Relaxed point defects in Ca2TiWO6 (P21/c)

Each is one defect in a periodic cell, named by the atoms that it adds and removes. Nearby atoms may have rearranged, and its site needn't be the most stable one. Unless it was free, the lattice is the bulk crystal's, which may come from another functional.

One O vacancy (Ca16O47Ti8W8, net moment 1.4 μB), relaxed in r2SCAN:
79
Lattice="10.8249 0.0003 0.0213 5.392 -5.5241 7.7246 -5.3924 -5.5275 -7.7268" pbc="T T T"
Ca -2.766 -5.771 -5.791
Ca 2.657 -5.777 -5.779
O -0.421 -5.396 -5.792
O 5.005 -5.401 -5.782
O 1.112 -7.11 -4.175
O 6.544 -7.111 -4.17
O 1.58 -4.37 -4.17
O 6.959 -4.291 -4.18
W -0.008 -5.514 -3.876
W 5.412 -5.506 -3.862
O -1.594 -6.663 -3.576
O 3.819 -6.655 -3.554
O -1.117 -3.921 -3.563
O 4.286 -3.917 -3.54
O 0.398 -5.628 -1.954
O 2.293 -8.388 -1.936
O 7.701 -8.403 -1.926
Ca 5.358 -8.059 -1.947
Ca -0.039 -8.037 -1.941
O 5.827 -5.618 -1.938
Ca 2.744 -5.28 -1.939
Ca 8.173 -5.253 -1.929
O 2.287 -2.866 -1.935
O 7.687 -2.856 -1.933
Ca -0.053 -2.512 -1.935
Ca 5.342 -2.527 -1.883
O 4.287 -9.426 -0.287
O 9.698 -9.437 -0.303
O 3.818 -6.677 -0.306
O 9.217 -6.681 -0.318
O 4.268 -3.927 -0.282
O 9.7 -3.921 -0.312
O 9.222 -1.153 -0.311
O 3.813 -1.145 -0.307
Ti -0.002 -11.042 -0.008
W 2.692 -8.277 -0.004
W 8.109 -8.29 0
Ti -0.015 -5.516 -0.023
Ti 5.415 -5.523 -0.002
W 2.685 -2.753 -0.002
W 8.108 -2.747 0.004
O 1.583 -9.879 0.311
O 6.993 -9.89 0.313
O 1.099 -7.129 0.267
O 6.526 -7.133 0.302
O 1.559 -4.365 0.289
O 7.002 -4.351 0.307
O 1.1 -1.607 0.312
O 6.509 -1.6 0.356
Ca 5.419 -8.511 1.922
Ca 10.862 -8.501 1.933
O 8.516 -8.184 1.926
O 3.045 -8.113 1.936
Ca 2.69 -5.713 1.876
O 10.397 -5.457 1.932
O 5.024 -5.419 1.944
O 3.101 -2.66 1.927
O 8.536 -2.635 1.941
Ca 8.077 -5.768 1.959
Ca 10.851 -3.063 2.001
Ca 5.456 -2.998 1.951
O 6.526 -7.138 3.542
O 7.006 -4.353 3.547
O 12.426 -4.394 3.55
W 10.936 -5.68 3.841
Ti 8.097 -8.29 3.862
Ti 13.497 -8.232 3.89
W 5.409 -5.516 3.867
Ti 2.692 -2.762 3.85
Ti 8.143 -2.781 3.856
O 3.824 -6.686 4.179
O 9.246 -6.701 4.178
O 4.298 -3.887 4.169
O 9.694 -3.864 4.187
Ca 8.215 -5.255 5.74
O 11.226 -5.651 5.804
O 5.824 -5.622 5.781
Ca 13.55 -5.288 5.773
Ti 10.794 -5.52 7.72
